Relaxed structures: In3Zr on amorphous HfO2

The learned potential PET-MAD made the oxide and the electrode by melting and quenching. DFT then relaxed the atoms toward forces of 0.1 eV/Å.

A periodic stack of oxide and electrode (Hf42In36O84Zr12), relaxed in r2SCAN:
174
Lattice="10.5 0 0 0 10.5 0 0 0 26.9427" pbc="T T T"
Hf 3.668 5.581 0.036
O 8.611 2.951 0.139
Hf 5.173 0.016 0.329
O 6.706 9.081 0.846
O 0.964 2.059 0.887
Hf 6.673 6.937 0.953
O 10.384 7.599 1.105
O 0.34 4.547 1.542
O 5.311 5.564 1.461
O 8.761 0.636 1.586
O 3.141 4.173 1.555
O 2.904 6.746 1.593
O 1.572 9.819 1.621
O 4.319 9.376 1.787
Hf 10.051 9.497 1.931
O 5.752 0.993 2.127
O 8.247 6.302 2.211
Hf 1.687 3.122 2.462
Hf 10.199 6.124 2.53
Hf 2.791 8.541 2.686
O 6.235 7.556 2.916
Hf 6.513 9.549 2.947
Hf 4.033 5.348 2.998
O 8.541 8.745 3.105
O 2.689 1.599 3.398
Hf 8.825 1.782 3.352
O 0.885 7.549 3.489
O 10.238 0.12 3.664
Hf 4.679 1.608 3.702
O 0.1 2.835 3.699
O 4.97 3.671 3.731
O 2.267 4.592 3.986
O 3.823 7.128 4.038
O 7.73 3.271 4.127
O 7.566 0.478 4.166
Hf 7.8 7.021 4.253
O 4.969 10.167 4.295
O 9.369 5.545 4.354
O 2.189 9.518 4.511
Hf 1.18 0.907 4.965
O 6.219 5.97 5.121
O 7.021 8.777 5.169
Hf 1.014 8.096 5.436
Hf 8.875 9.948 5.444
O 9.57 1.641 5.508
Hf 6.125 3.841 5.516
O 9.466 7.964 5.471
O 5.473 1.848 5.613
Hf 9.351 3.793 5.56
Hf 4.372 6.853 5.922
O 2.169 2.328 5.955
Hf 2.252 4.295 5.96
O 2.318 6.725 6.22
O 0.399 9.957 6.237
Hf 5.796 10.157 6.165
O 4.266 4.771 6.328
O 7.74 4.014 6.643
O 0.409 4.467 6.555
O 4.778 8.569 6.754
O 7.673 10.472 7.032
In 0.225 0.193 9.026
Zr 7.746 0.494 9.054
In 4.71 0.787 9.063
In 9.633 2.879 9.754
In 6.435 3.115 9.956
In 2.242 1.74 10.235
In 6.975 8.186 10.231
In 5.094 5.582 10.424
In 10.014 8.139 10.361
In 8.349 5.471 10.624
In 2.253 7.002 11.005
In 0.874 4.532 11.512
In 6.163 0.126 11.838
In 9.014 0.761 11.79
In 4.302 2.445 12.126
In 2.84 9.954 12.087
Zr 4.852 7.765 12.384
Zr 1.168 1.924 13.107
In 9.547 6.486 13.215
In 0.079 9.344 13.197
In 6.534 5.308 13.346
In 3.547 5.006 13.369
In 9.059 3.437 13.473
In 7.523 8.661 13.765
In 2.519 7.72 14.345
In 6.351 2.497 14.498
Zr 4.787 10.176 14.567
Zr 8.738 0.754 14.858
Zr 0.969 4.772 14.905
In 3.171 2.399 15.268
In 5.371 7.352 15.645
In 1.113 0.116 15.719
Zr 10.449 7.725 15.902
In 8.276 5.571 15.958
Zr 5.214 4.578 16.398
In 6.985 9.602 16.654
In 0.083 2.651 16.833
In 2.607 6.387 17.112
In 3.38 9.299 17.188
In 7.752 2.996 17.339
Zr 5.165 1.58 17.434
Zr 9.305 0.229 18.04
In 2.714 3.593 17.985
In 8.378 7.543 18.232
Zr 10.457 5.37 18.269
Zr 1.789 0.717 18.741
In 0.843 8.196 18.925
In 5.756 5.816 19.021
O 5.612 1.411 19.501
O 8.276 0.068 19.981
O 10.277 4.733 20.285
Hf 4.135 2.436 20.479
O 5.938 8.804 20.496
Hf 6.435 0.122 20.833
O 2.331 1.498 20.809
Hf 0.979 3.2 20.804
O 4.722 6.494 20.84
O 2.853 4.05 20.961
O 7.231 6.081 20.986
Hf 9.898 10.388 21.146
O 10.083 1.887 21.459
Hf 9.097 5.889 21.517
O 5.298 3.775 21.622
O 1.301 9.843 21.633
O 9.596 8.339 21.835
O 4.58 0.776 21.86
Hf 6.165 7.501 21.974
Hf 3.87 5.33 22.166
O 7.104 1.427 22.321
O 8.623 3.999 22.357
Hf 1.125 7.959 22.455
Hf 2.805 0.254 22.596
O 2.146 6.233 22.631
Hf 6.795 3.333 22.817
O 0.946 3.418 22.895
O 6.847 9.416 22.866
O 9.507 0.195 23.169
O 10.274 6.122 23.225
O 2.983 8.862 23.193
O 7.847 6.974 23.299
O 4.834 6.917 23.438
Hf 9.761 2.289 23.474
Hf 8.799 8.806 23.823
O 3.355 4.242 23.857
Hf 6.483 0.514 24.2
O 5.399 2.326 24.249
Hf 1.34 5.005 24.184
O 0.396 8.553 24.187
O 2.473 1.169 24.325
O 6.94 4.594 24.381
O 7.94 2.168 24.575
O 9.826 3.997 24.745
Hf 8.658 5.8 24.835
Hf 3.919 8.077 24.915
Hf 3.62 2.721 25.167
O 5.045 9.823 25.216
O 7.943 10.066 25.194
O 10.482 1.634 25.517
O 2.496 6.573 25.46
O 8.999 7.669 25.537
O 1.983 3.836 25.902
O 0.141 5.774 25.948
O 2.298 9.088 26.021
Hf 6.818 3.51 26.061
Hf 0.553 7.789 26.13
O 4.836 3.926 26.347
O 4.971 7.098 26.398
Hf 8.719 0.918 26.491
O 6.555 1.334 26.464
Hf 1.603 0.431 26.563
O 7.559 5.46 26.599
Hf 0.036 3.607 26.671
O 3.52 1.203 26.777
O 10.23 9.886 26.774

A periodic stack of oxide and electrode (Hf42In36O84Zr12), relaxed in r2SCAN:
174
Lattice="10.5 0 0 0 10.5 0 0 0 26.4732" pbc="T T T"
Hf 5.767 3.25 0.037
O 6.899 8.905 0.182
Hf 7.84 0.198 0.413
O 4.885 1.327 0.393
O 9.535 8.162 0.352
O 7.436 2.118 0.783
O 1.269 5.867 0.911
Hf 2.755 7.582 0.869
O 4.103 9.166 0.949
O 4.127 3.57 1.378
O 9.527 0.045 1.56
O 2.574 1.114 1.731
O 9.751 3.337 1.735
O 7.134 6.954 1.837
Hf 0.518 1.534 1.875
O 6.379 4.179 1.913
O 4.37 6.749 1.874
Hf 5.742 8.484 1.898
O 1.657 8.611 2.127
Hf 4.359 1.7 2.34
Hf 10.194 8.623 2.335
O 6.841 10.191 2.251
Hf 0.396 4.944 2.554
O 9.641 6.588 2.613
Hf 7.852 3.048 2.688
Hf 4.491 4.942 2.798
O 1.2 3.057 3.149
O 2.479 5.348 3.318
O 0.645 0.23 3.514
O 6.267 1.816 3.63
O 4.054 0.15 3.652
Hf 7.808 6.633 3.746
O 8.723 8.723 3.829
O 8.867 1.602 3.881
O 8.474 4.611 3.87
O 3.958 3.056 3.97
O 6.168 8.221 4.028
Hf 7.515 0.051 4.163
O 5.821 5.457 4.303
O 0.733 8.104 4.284
Hf 2.293 9.827 4.49
O 0.524 5.178 4.724
O 3.388 8.014 4.719
Hf 2.065 3.51 4.89
Hf 2.021 6.565 5.144
O 2.239 1.519 5.173
Hf 10.421 1.111 5.267
Hf 4.567 1.351 5.381
O 8.823 6.718 5.552
O 6.122 10.466 5.603
Hf 5.052 8.656 5.722
Hf 9.928 8.474 5.79
O 8.922 10.326 5.777
O 10.496 3.012 5.886
O 3.191 5.039 5.855
Hf 9.253 4.693 5.957
O 0.902 9.974 6.05
O 3.678 10.12 6.11
Hf 5.463 4.846 6.203
O 5.06 2.885 6.532
O 7.378 4.468 6.451
O 0.976 7.326 6.687
O 5.316 6.894 6.771
In 2.172 8.231 8.283
In 2.628 2.373 8.602
In 10.247 4.963 8.839
Zr 5.033 7.281 8.789
In 6.027 2.26 8.858
In 7.907 8.14 8.934
In 2.683 5.257 9.579
In 4.793 10.137 9.629
In 8.66 2.811 10.153
In 5.919 4.808 10.232
In 10.463 8.48 10.29
In 1.534 0.604 10.879
Zr 2.82 8.181 11.083
In 8.67 5.759 11.346
Zr 0.906 3.571 11.401
Zr 3.997 2.359 11.471
In 6.581 0.956 11.775
In 5.746 7.564 11.953
In 8.242 8.988 12.133
In 3.667 5.238 12.253
Zr 9.376 1.265 12.593
In 0.811 6.365 12.908
Zr 7.141 3.657 12.971
In 3.955 10.208 13.066
Zr 0.816 9.313 13.22
In 1.652 1.731 13.81
In 9.835 3.971 14.084
Zr 3.297 7.55 14.149
Zr 8.251 6.675 14.258
In 4.672 2.358 14.412
In 5.46 5.583 14.769
Zr 2.428 4.492 14.868
In 9.058 9.655 15.029
In 7.461 1.548 15.157
In 5.888 8.647 15.411
Zr 0.605 7.424 15.807
In 2.57 9.759 16.046
In 7.285 4.324 16.647
In 1.712 2.133 16.79
In 5.02 0.683 16.871
In 0.08 4.756 16.976
In 3.326 6.445 16.996
In 4.363 3.616 17.17
In 8.59 6.896 17.386
In 9.202 2.146 17.514
In 0.127 9.988 17.627
Zr 7.613 9.766 17.67
In 5.726 7.328 18.188
O 2.186 2.597 19.846
O 9.225 2.877 19.823
O 7.277 10.189 19.753
Hf 4.028 1.971 20.104
O 6.04 2.524 20.257
O 5.125 7.951 20.333
O 0.737 0.336 20.465
Hf 7.811 1.556 20.524
O 4.188 0.126 20.58
O 5.379 5.068 20.613
O 2.526 6.1 20.736
O 7.84 6.515 20.749
Hf 8.799 4.804 20.765
Hf 0.537 2.317 20.863
O 0.249 4.609 20.93
Hf 5.821 9.665 21.037
O 10.143 7.708 21.324
Hf 4.272 6.494 21.396
Hf 0.988 6.243 21.925
Hf 0.429 9.534 21.882
O 9.283 1.227 21.956
O 7.819 3.5 21.952
Hf 5.757 3.782 22.001
O 6.701 0.787 22.132
O 4.071 2.575 22.056
O 2.039 8.278 22.19
Hf 8.325 7.457 22.432
O 1.278 2.421 22.723
O 6.564 8.627 22.656
O 9.251 5.612 22.776
O 4.168 4.886 22.87
O 9.221 9.271 23.009
O 6.588 5.499 23.266
O 1.736 5.172 23.442
O 4.363 7.396 23.353
Hf 7.941 1.287 23.669
Hf 2.892 3.371 23.653
O 0.99 10.132 23.81
Hf 2.635 8.308 24.123
O 9.335 2.774 24.242
Hf 8.168 4.428 24.183
O 0.621 7.346 24.231
O 6.725 2.853 24.267
Hf 0.559 1.685 24.598
Hf 4.976 5.737 24.577
O 8.172 7.774 24.607
Hf 5.969 8.905 24.616
O 2.793 1.588 24.711
O 4.098 9.647 24.716
Hf 10.028 8.929 24.932
O 6.826 0.183 24.951
O 9.28 0.384 25.217
O 1.253 3.568 25.245
O 4.311 3.935 25.206
Hf 0.916 5.508 25.365
O 2.957 6.627 25.446
O 9.356 5.478 25.596
O 5.782 7.181 25.681
O 6.844 4.954 25.812
O 1.874 9.002 25.968
Hf 3.037 0.334 26.251
O 0.982 1.053 26.448
Hf 7.835 6.827 26.375

A periodic stack of oxide and electrode (Hf42In36O84Zr12), relaxed in r2SCAN:
174
Lattice="10.5 0 0 0 10.5 0 0 0 26.7036" pbc="T T T"
O 1.17 0.701 0.117
Hf 0.907 4.545 0.226
Hf 2.875 10.098 0.176
O 5.907 0.807 0.432
O 9.931 6.186 0.652
Hf 6.362 9.374 0.794
Hf 10.036 1.255 1.249
O 10.113 3.409 1.167
O 7.249 5.343 1.159
O 7.895 2.258 1.252
O 2.568 3.599 1.278
O 1.966 6.129 1.316
Hf 0.551 7.796 1.274
O 10.01 9.503 1.423
O 4.559 6.175 1.478
O 7.69 7.862 1.477
O 4.973 2.873 1.769
O 2.465 8.782 1.774
O 3.531 0.534 1.89
Hf 8.323 4.056 2.316
O 5.215 8.612 2.396
Hf 6.307 1.523 2.504
O 1.115 1.597 2.541
Hf 6.303 6.747 2.58
O 7.157 10.226 2.55
Hf 3.08 2.33 2.825
O 9.375 0.778 3.137
Hf 3.128 5.756 3.137
O 0.041 7.737 3.207
Hf 8.874 9.233 3.161
Hf 3.652 9.513 3.374
O 9.69 4.684 3.471
O 6.919 5.135 3.604
O 7.454 2.665 3.727
O 4.001 4.008 3.942
O 4.76 1.068 3.954
O 4.847 6.486 4.088
O 2.773 7.582 4.142
O 7.675 7.781 4.131
Hf 0.468 1.005 4.379
O 1.698 5.038 4.383
O 1.914 10.004 4.415
O 2.148 2.236 4.655
O 9.952 9.618 4.95
Hf 0.923 8.196 4.985
Hf 5.683 4.805 5.168
Hf 10.374 4.663 5.304
O 9.88 2.482 5.369
O 4.579 9.351 5.386
Hf 7.888 2.516 5.725
O 10.124 6.687 5.719
Hf 8.059 6.82 5.817
O 5.854 2.967 5.941
Hf 2.78 3.687 5.924
O 8.181 4.713 5.891
O 7.121 0.719 5.96
Hf 5.164 0.815 5.994
Hf 4.141 7.415 5.961
O 3.9 5.343 6.231
O 6.123 6.522 6.233
O 2.228 7.952 6.646
O 1.138 4.079 6.782
O 3.63 1.976 6.894
In 7.575 8.285 8.35
Zr 1.955 8.217 8.663
Zr 3.504 1.828 8.906
In 10.166 6.129 8.891
In 8.539 3.647 8.97
In 5.706 0.048 9.253
In 4.767 7.617 9.427
In 4.229 4.639 9.541
In 0.944 0.676 9.572
In 9.886 8.89 10.015
In 1.006 3.711 10.285
In 8.639 1.028 10.435
In 7.084 5.786 10.569
Zr 6.22 2.707 11.024
In 2.218 6.503 11.085
Zr 3.246 9.541 11.228
Zr 7.164 8.823 11.37
In 2.922 2.058 11.957
Zr 9.781 6.619 12.042
In 8.912 3.656 12.276
In 4.376 4.656 12.538
In 5.411 0.323 12.693
In 10.376 9.544 12.853
In 4.901 7.64 13.106
Zr 1.344 4.584 13.442
In 0.398 1.8 13.536
Zr 8.038 1.046 13.728
Zr 7.15 5.638 13.813
Zr 1.932 7.433 13.999
In 2.948 10.154 14.329
In 7.916 8.571 14.351
In 6.005 2.901 14.56
In 9.813 6.411 15.035
In 3.105 2.491 15.077
Zr 4.12 5.406 15.395
Zr 9.229 3.431 15.484
In 5.769 10.39 15.874
In 0.325 9.167 16.031
In 1.415 4.776 16.51
In 6.002 7.424 16.47
In 8.412 0.683 16.748
In 0.689 1.591 16.732
In 3.181 8.105 16.678
In 6.738 4.579 16.861
In 3.314 0.487 17.572
In 8.429 8.365 17.595
In 4.091 3.511 17.906
In 9.333 5.562 17.938
O 4.21 4.346 20.066
O 1.104 6.656 20.055
O 4.067 7.923 20.194
O 0.99 10.133 20.298
O 1.385 2.994 20.42
O 9.454 4.692 20.442
O 6.62 6.253 20.482
O 6.575 2.7 20.753
Hf 0.929 4.848 20.909
O 9.173 8.319 20.933
Hf 4.506 6.162 21.011
Hf 0.683 8.298 21.02
Hf 0.724 1.312 21.245
Hf 7.618 4.549 21.151
O 6.437 9.844 21.265
O 3.792 0.946 21.48
Hf 4.646 2.923 21.48
Hf 7.363 7.961 21.517
Hf 4.369 9.402 21.513
O 9.303 1.253 21.613
O 2.777 5.585 22.074
Hf 7.381 1.345 22.187
O 2.396 8.906 22.3
O 5.584 4.679 22.378
O 5.252 7.551 22.394
O 8.088 5.948 22.667
O 7.903 3.324 22.861
O 0.506 4.602 22.877
O 0.338 7.466 22.913
O 1.538 1.373 23.067
O 5.563 1.895 23.091
O 3.405 3.178 23.216
O 7.388 8.524 23.424
O 4.714 9.821 23.573
Hf 3.679 1.118 23.693
Hf 2.368 4.763 23.909
Hf 9.802 5.96 23.874
O 7.689 0.695 24.134
Hf 6.75 4.518 24.093
Hf 1.663 8.47 24.135
Hf 5.436 8.06 24.363
O 10.466 9.888 24.359
O 3.417 7.256 24.523
Hf 8.566 9.412 24.801
O 2.453 10.272 24.803
Hf 0.727 1.307 24.947
O 1.023 5.83 25.147
O 6.123 6.177 25.058
O 8.517 4.97 25.165
O 9.33 7.525 25.163
O 1.337 3.284 25.314
O 6.139 3.265 25.602
O 3.713 1.633 25.749
O 9.501 1.802 25.829
O 3.507 4.94 25.777
O 6.932 8.349 25.822
Hf 7.463 1.641 25.98
O 1.758 8.267 26.263
Hf 7.991 6.561 26.426
O 4.505 8.718 26.424
Hf 4.301 3.264 26.638
Hf 3.394 6.868 26.619
O 8.149 10.306 26.598

A periodic stack of oxide and electrode (Hf42In36O84Zr12), relaxed in r2SCAN:
174
Lattice="10.5 0 0 0 10.5 0 0 0 27.1537" pbc="T T T"
O 8.454 8.474 0.039
O 4.243 0.292 0.077
Hf 5.172 4.413 0.063
Hf 2.673 1.686 0.284
Hf 2.943 7.201 0.376
Hf 6.847 7.246 0.624
O 0.777 1.049 0.738
O 6.667 10.439 1.004
O 4.917 7.859 1.136
O 8.785 6.246 1.195
O 8.611 2.942 1.264
O 3.717 5.472 1.331
O 1.229 6.326 1.375
O 2.659 8.872 1.443
O 0.019 9.261 1.587
O 6.442 5.44 1.726
Hf 6.791 1.976 1.775
O 2.343 3.026 1.832
Hf 4.682 9.827 1.793
O 5.046 3.203 1.877
Hf 8.57 9.626 1.946
O 3.034 0.693 2.281
Hf 8.497 4.694 2.401
Hf 1.956 4.812 2.522
O 7.241 8.182 2.481
Hf 1.469 9.961 2.813
O 8.141 0.79 2.957
O 10.421 4.155 2.986
O 5.439 1 3.159
Hf 4.948 5.135 3.152
O 7.162 3.432 3.304
Hf 3.708 2.385 3.425
O 4.357 9.235 3.728
O 0.566 0.942 3.825
O 2.971 5.962 3.938
O 9.163 9.047 3.951
O 8.381 5.725 4.207
Hf 0.161 2.754 4.431
O 2.103 3.569 4.444
O 5.528 6.793 4.353
Hf 7.465 7.658 4.422
O 1.693 8.704 4.38
O 4.974 3.747 4.625
Hf 3.65 7.699 4.79
Hf 8.326 0.302 5.007
O 3.541 1.287 5.095
O 8.799 2.334 5.072
Hf 4.986 0.028 5.222
O 6.81 9.389 5.17
Hf 6.862 3.178 5.289
O 0.58 6.455 5.609
O 6.528 1.303 5.843
Hf 0.08 8.569 5.759
Hf 1.952 5.1 5.886
O 0.141 4.029 6.077
O 8.769 7.511 6.051
Hf 9.198 5.524 6.185
O 4.046 9.04 6.328
O 9.695 10.259 6.268
O 7.563 4.476 6.545
O 3.268 6.579 6.501
O 1.324 8.603 7.338
Zr 3.039 8.026 7.95
In 6.324 6.769 8.64
In 1.722 4.739 8.89
In 9.319 6.197 9.258
In 5.313 9.566 9.388
In 4.872 4.4 9.757
In 9.976 9.104 10.211
In 0.016 1.415 10.479
In 5.477 1.608 10.78
In 2.596 2.865 10.934
In 1.513 6.915 10.889
In 2.602 10.029 10.877
In 4.309 7.014 11.139
In 7.181 8.292 11.198
Zr 10.362 4.285 11.319
In 7.552 5.425 11.513
In 8.126 2.358 11.967
In 5.005 9.734 12.614
In 5.34 3.914 12.713
Zr 9.712 7.306 12.746
In 0.461 10.174 13.027
Zr 2.574 5.14 13.348
In 8.081 9.849 13.54
Zr 3.209 1.714 13.681
Zr 2.55 8.268 13.731
In 0.431 2.967 13.834
Zr 5.482 6.685 13.923
Zr 6.307 1.55 14.327
Zr 8.175 4.336 14.367
In 0.243 5.897 15.305
In 8.143 7.423 15.311
Zr 4.593 3.897 15.498
In 5.079 9.26 15.51
In 9.165 1.568 15.621
In 1.453 0.29 15.685
In 3.114 6.361 16.131
Zr 1.681 3.358 16.465
In 6.29 5.973 16.82
Zr 4.103 1.219 16.887
In 10.136 8.824 16.914
In 6.922 3.033 16.999
In 7.387 10.185 17.134
In 2.749 8.831 17.484
In 9.069 5.623 17.91
In 9.673 2.773 18.309
In 4.033 4.484 18.576
In 1.71 1.088 18.73
In 5.248 0.005 19.349
O 8.612 1.348 19.648
O 10.091 8.549 20.184
Hf 9.906 10.419 20.537
O 5.425 1.676 20.991
O 7.094 4.022 20.952
Hf 7.406 2.129 21.119
O 3.055 7.547 21.133
O 1.002 5.423 21.151
O 5.567 9.297 21.195
Hf 9.992 6.836 21.28
O 7.866 7.275 21.388
O 2.744 3.571 21.464
O 2.809 0.29 21.596
Hf 3.241 5.65 21.562
O 8.194 10.374 21.717
O 9.559 2.442 22.02
Hf 3.751 9.089 22.102
Hf 3.826 2.014 22.202
Hf 0.685 3.661 22.161
Hf 7.072 5.523 22.238
O 0.194 0.13 22.372
O 9.163 5.229 22.495
O 5.05 5.898 22.526
Hf 7.047 8.773 22.548
O 0.215 7.582 22.85
O 7.204 1.785 23.126
O 1.913 2.316 23.422
Hf 9.074 0.911 23.476
O 2.546 5.728 23.497
O 5.123 8.663 23.644
Hf 1.707 0.317 23.744
O 2.349 8.845 23.698
O 3.846 0.472 23.759
O 4.598 3.034 23.757
O 7.104 7.068 23.767
O 0.525 4.263 24.025
O 7.145 4.417 24.052
O 8.038 9.749 24.186
Hf 1.38 7.146 24.393
Hf 9.143 4.735 24.545
Hf 6.278 2.626 24.701
Hf 5.353 6.79 24.749
O 10.455 0.299 24.91
O 8.876 2.481 25.021
Hf 2.53 4.068 25.05
O 9.856 6.556 25.071
O 5.983 0.652 25.323
Hf 4.288 9.85 25.367
O 4.309 5.166 25.459
O 3.649 7.8 25.711
O 2.25 0.059 25.845
O 1.77 5.703 26.056
O 6.062 8.509 26.062
Hf 7.416 9.97 26.091
O 1.297 2.829 26.227
O 6.419 5.923 26.35
O 1.018 8.057 26.378
O 3.755 3.065 26.457
O 9.703 4.487 26.565
Hf 0.397 9.952 26.731
Hf 9.863 2.446 26.83
O 6.473 2.937 26.793
Hf 10.313 6.379 27.039
O 8.993 0.453 27.076

A periodic stack of oxide and electrode (Hf42In36O84Zr12), relaxed in r2SCAN:
174
Lattice="10.5 0 0 0 10.5 0 0 0 27.2913" pbc="T T T"
Hf 4.965 10.219 0.007
Hf 1.484 1.19 0.146
Hf 6.288 3.788 0.063
Hf 2.558 4.228 0.41
Hf 0.3 8.376 0.625
Hf 8.214 0.897 0.743
O 8.156 5.083 0.655
O 6.08 1.614 0.873
O 10.144 1.736 0.938
O 0.411 4.513 1.08
O 1.665 9.909 1.052
O 9.405 9.664 1.295
O 2.294 2.387 1.613
O 1.87 7.483 1.612
O 4.437 9.329 1.743
O 7.156 7.179 1.78
O 5.904 4.359 1.968
O 2.76 5.177 2.094
O 7.169 10.072 2.084
O 8.07 2.642 2.216
O 9.97 7.23 2.167
Hf 10.065 2.986 2.604
Hf 7.597 5.335 2.652
Hf 2.663 8.972 2.749
Hf 8.444 8.523 2.797
Hf 6.013 2.542 2.935
Hf 1.084 5.928 2.855
O 4.431 1.103 2.982
O 9.515 4.831 3.323
Hf 5.664 10.053 3.388
O 1.771 0.137 3.591
Hf 2.735 2.085 3.596
O 1.274 3.614 3.763
O 4.372 3.264 4.083
O 1.798 7.632 4.118
O 9.689 1.818 4.192
O 8.049 6.688 4.151
O 6.67 1.192 4.33
O 6.999 3.913 4.313
O 4.232 8.898 4.281
O 9.535 9.337 4.288
O 6.909 8.868 4.485
Hf 0.311 0.318 5.07
O 0.747 5.67 5.143
Hf 9.233 5.637 5.351
O 1.761 1.81 5.468
Hf 7.952 2.257 5.606
O 5.509 6.013 5.592
Hf 5.12 4.1 5.733
Hf 5.145 7.883 5.83
Hf 1.308 3.719 5.997
O 9.32 3.786 6.048
Hf 8.297 8.979 6.025
Hf 1.404 7.57 6.106
O 8.763 0.429 6.285
O 3.174 4.141 6.306
O 0.911 9.433 6.35
O 9.581 7.38 6.362
O 6.406 2.912 6.674
O 3.337 7.712 6.7
O 6.618 8.52 6.987
In 1.195 5.272 8.617
In 10.496 2.378 8.725
In 3.46 8.428 9.009
In 1.121 10.136 9.446
In 8.961 6.358 9.661
In 6.642 4.599 9.808
In 2.744 2.127 10.059
In 5.126 10.476 10.074
In 7.87 1.373 10.536
In 3.536 5.083 10.685
Zr 1.217 7.393 10.669
In 8.994 9.117 11.108
In 0.015 4.221 11.217
Zr 5.185 2.617 11.534
Zr 0.245 1.175 11.814
In 3.897 7.822 11.967
In 6.68 7.543 12.411
Zr 3.037 0.178 12.588
In 7.547 4.091 12.615
Zr 9.474 6.641 12.759
In 2.352 3.069 13.041
In 6.036 10.381 13.159
In 1.826 5.975 13.405
In 0.699 9.001 13.41
In 8.48 1.398 13.688
Zr 4.89 5.168 13.722
Zr 10.129 3.902 14.254
In 4.629 2.23 14.546
Zr 8.429 9.082 14.849
Zr 0.857 1.202 14.972
In 7.623 6.049 14.993
Zr 10.429 6.667 15.711
In 5.635 8.154 15.778
In 3.3 10.126 15.833
Zr 7.306 3.162 15.905
Zr 2.25 4.127 15.949
In 3.07 7.028 16
In 6.138 0.387 16.562
In 5.079 4.94 16.851
In 8.981 0.658 17.012
In 0.636 9.191 16.963
In 10.242 3.181 17.273
In 4.252 2.256 17.617
In 8.293 5.223 17.869
In 8.391 8.181 17.879
In 0.908 5.858 18.274
In 1.662 1.143 18.357
In 5.197 5.59 19.611
O 7.486 5.472 19.951
O 1.132 6.096 20.412
Hf 7.66 7.389 20.893
O 7.123 1.958 20.983
O 9.65 3.845 21.019
O 5.589 7.311 20.99
O 4.342 0.408 21.062
O 0.638 9.775 21.202
Hf 7.674 3.841 21.328
O 5.477 4.185 21.296
Hf 2.399 0.332 21.412
O 2.3 2.564 21.361
O 7.532 9.488 21.378
Hf 0.971 4.285 21.459
O 9.505 7.875 21.512
Hf 1.01 7.732 21.666
O 2.897 8.616 21.691
Hf 6.159 0.532 21.901
Hf 3.97 3.354 22.244
O 2.89 5.12 22.278
O 7.627 6.024 22.463
Hf 9.332 9.813 22.465
Hf 4.457 7.692 22.562
O 10.16 1.077 22.98
O 0.636 6.317 23.127
O 5.111 1.933 23.208
O 7.696 3.55 23.32
O 0.884 3.785 23.391
O 5.467 9.169 23.358
O 2.421 0.54 23.48
O 7.586 0.473 23.506
O 0.653 8.796 23.581
O 4.966 5.981 23.856
Hf 6.92 5.318 24.128
O 8.691 8.654 24.073
Hf 0.807 1.94 24.243
O 3.242 3.435 24.227
O 2.997 7.432 24.161
Hf 2.106 5.257 24.262
Hf 7.777 2.065 24.844
Hf 10.162 7.335 24.79
Hf 2.204 9.412 24.853
Hf 6.989 9.44 24.913
O 9.649 2.749 25.096
O 6.6 7.367 25.105
Hf 4.452 2.188 25.24
O 6.148 3.424 25.249
O 5.784 0.645 25.507
O 8.399 5.509 25.469
O 0.929 0.37 25.649
O 0.449 5.519 25.562
Hf 4.474 6.919 25.659
O 1.084 8.181 26.007
O 8.231 0.34 26.088
O 3.912 8.849 26.088
O 3.039 5.596 26.155
O 1.365 3.041 26.353
O 3.394 0.879 26.496
Hf 9.768 4.208 26.578
O 9.261 7.652 26.667
O 8.014 2.803 26.837
O 5.751 5.724 26.782
O 6.499 8.951 26.932
O 4.284 3.337 27.025
Hf 7.442 6.933 27.047
